Relaxed surfaces of YZr3N4 (Pm-3m)

Miller indices refer to the conventional cell with roughly a = 4.7 Å. A slab's termination, or an adsorbate's site, needn't be the most stable one. Unless it was free, the lattice is the bulk crystal's, which may come from another functional.

A (100) slab with O added as an adsorbate (N16OY4Zr12), relaxed in r2SCAN with the first 16 atoms held:
33
Lattice="4.6527 4.6527 0 -4.6527 4.6527 0 0 0 22.279" pbc="T T F"
N 0 0 6.322
N 0 4.653 6.322
N -2.326 2.326 6.419
N 2.326 2.326 6.419
Zr 0 2.326 6.527
Zr -2.326 4.653 6.527
Zr 2.326 4.653 6.527
Zr 0 6.979 6.527
Y 0 0 8.726
Zr -2.326 2.326 8.726
N 0 2.326 8.726
Zr 2.326 2.326 8.726
N -2.326 4.653 8.726
Y 0 4.653 8.726
N 2.326 4.653 8.726
N 0 6.979 8.726
Zr 0.048 2.3 11.031
Zr 2.347 4.616 11.034
Zr -2.352 4.701 11.031
Zr -0.037 7 11.034
N 0 0 11.137
N -2.311 2.342 11.077
N 2.323 2.323 11.144
N -0.013 4.64 11.136
Zr -2.314 2.338 13.146
N 2.287 4.816 13.145
N 0.164 6.94 13.145
N -0.004 2.296 13.336
N -2.356 4.649 13.336
Zr 2.298 2.298 13.502
Y 0.016 4.668 13.479
Y 4.52 4.52 13.726
O 3.086 3.086 15.03

A (100) slab with O added as an adsorbate (N16OY4Zr12), relaxed in r2SCAN with the first 16 atoms held:
33
Lattice="4.6527 4.6527 0 -4.6527 4.6527 0 0 0 22.279" pbc="T T F"
N 0 0 6.322
N 0 4.653 6.322
N -2.326 2.326 6.419
N 2.326 2.326 6.419
Zr 0 2.326 6.527
Zr -2.326 4.653 6.527
Zr 2.326 4.653 6.527
Zr 0 6.979 6.527
Y 0 0 8.726
Zr -2.326 2.326 8.726
N 0 2.326 8.726
Zr 2.326 2.326 8.726
N -2.326 4.653 8.726
Y 0 4.653 8.726
N 2.326 4.653 8.726
N 0 6.979 8.726
Zr 0.051 2.326 11.033
Zr 2.326 4.602 11.033
Zr -2.326 4.704 11.032
Zr -0.051 6.979 11.033
N -2.327 2.328 11.104
N 2.326 2.326 11.075
N -4.652 4.652 11.149
N 0 4.652 11.149
Zr -2.326 2.327 13.164
N -0.065 2.324 13.243
N 2.327 4.721 13.237
N 0.062 6.976 13.247
N -2.326 4.594 13.252
Y 0.004 4.649 13.535
Y 4.65 4.651 13.535
Zr -2.326 6.978 13.61
O 2.308 2.389 15.411

A (100) slab with S added as an adsorbate (N16SY4Zr12), relaxed in r2SCAN with the first 16 atoms held:
33
Lattice="4.6527 4.6527 0 -4.6527 4.6527 0 0 0 22.279" pbc="T T F"
N 0 0 6.322
N 0 4.653 6.322
N -2.326 2.326 6.419
N 2.326 2.326 6.419
Zr 0 2.326 6.527
Zr -2.326 4.653 6.527
Zr 2.326 4.653 6.527
Zr 0 6.979 6.527
Y 0 0 8.726
Zr -2.326 2.326 8.726
N 0 2.326 8.726
Zr 2.326 2.326 8.726
N -2.326 4.653 8.726
Y 0 4.653 8.726
N 2.326 4.653 8.726
N 0 6.979 8.726
Zr -0.033 2.337 11.046
Zr -2.316 4.619 11.046
Zr 2.313 4.693 11.031
Zr 0.04 6.965 11.031
N 2.339 2.339 11.086
N 4.643 4.643 11.146
N -0.001 4.651 11.132
N 2.324 6.977 11.143
N 0.142 2.3 13.157
Zr 2.337 2.337 13.157
N -2.353 4.795 13.157
N 2.301 4.652 13.3
N -0.001 6.953 13.3
Zr 2.264 6.917 13.447
Y 0.027 0.027 13.579
Y -0.094 4.558 13.717
S -1.66 2.993 15.618

A (100) slab with S added as an adsorbate (N16SY4Zr12), relaxed in r2SCAN with the first 16 atoms held:
33
Lattice="4.6527 4.6527 0 -4.6527 4.6527 0 0 0 22.279" pbc="T T F"
N 0 0 6.322
N 0 4.653 6.322
N -2.326 2.326 6.419
N 2.326 2.326 6.419
Zr 0 2.326 6.527
Zr -2.326 4.653 6.527
Zr 2.326 4.653 6.527
Zr 0 6.979 6.527
Y 0 0 8.726
Zr -2.326 2.326 8.726
N 0 2.326 8.726
Zr 2.326 2.326 8.726
N -2.326 4.653 8.726
Y 0 4.653 8.726
N 2.326 4.653 8.726
N 0 6.979 8.726
Zr -0.021 2.326 11.04
Zr -2.331 4.61 11.045
Zr 2.321 4.695 11.045
Zr 0.032 6.979 11.021
N 4.643 4.648 11.141
N -0.01 4.657 11.141
N -2.302 6.979 11.082
N 2.322 6.979 11.139
N 0.205 2.326 13.103
N 2.287 4.607 13.243
N -2.366 4.699 13.243
Zr -2.296 6.979 13.154
N 0.003 6.979 13.326
Zr 2.226 6.979 13.43
Y -0.045 0.107 13.668
Y -0.045 4.545 13.668
S -1.366 2.326 15.592
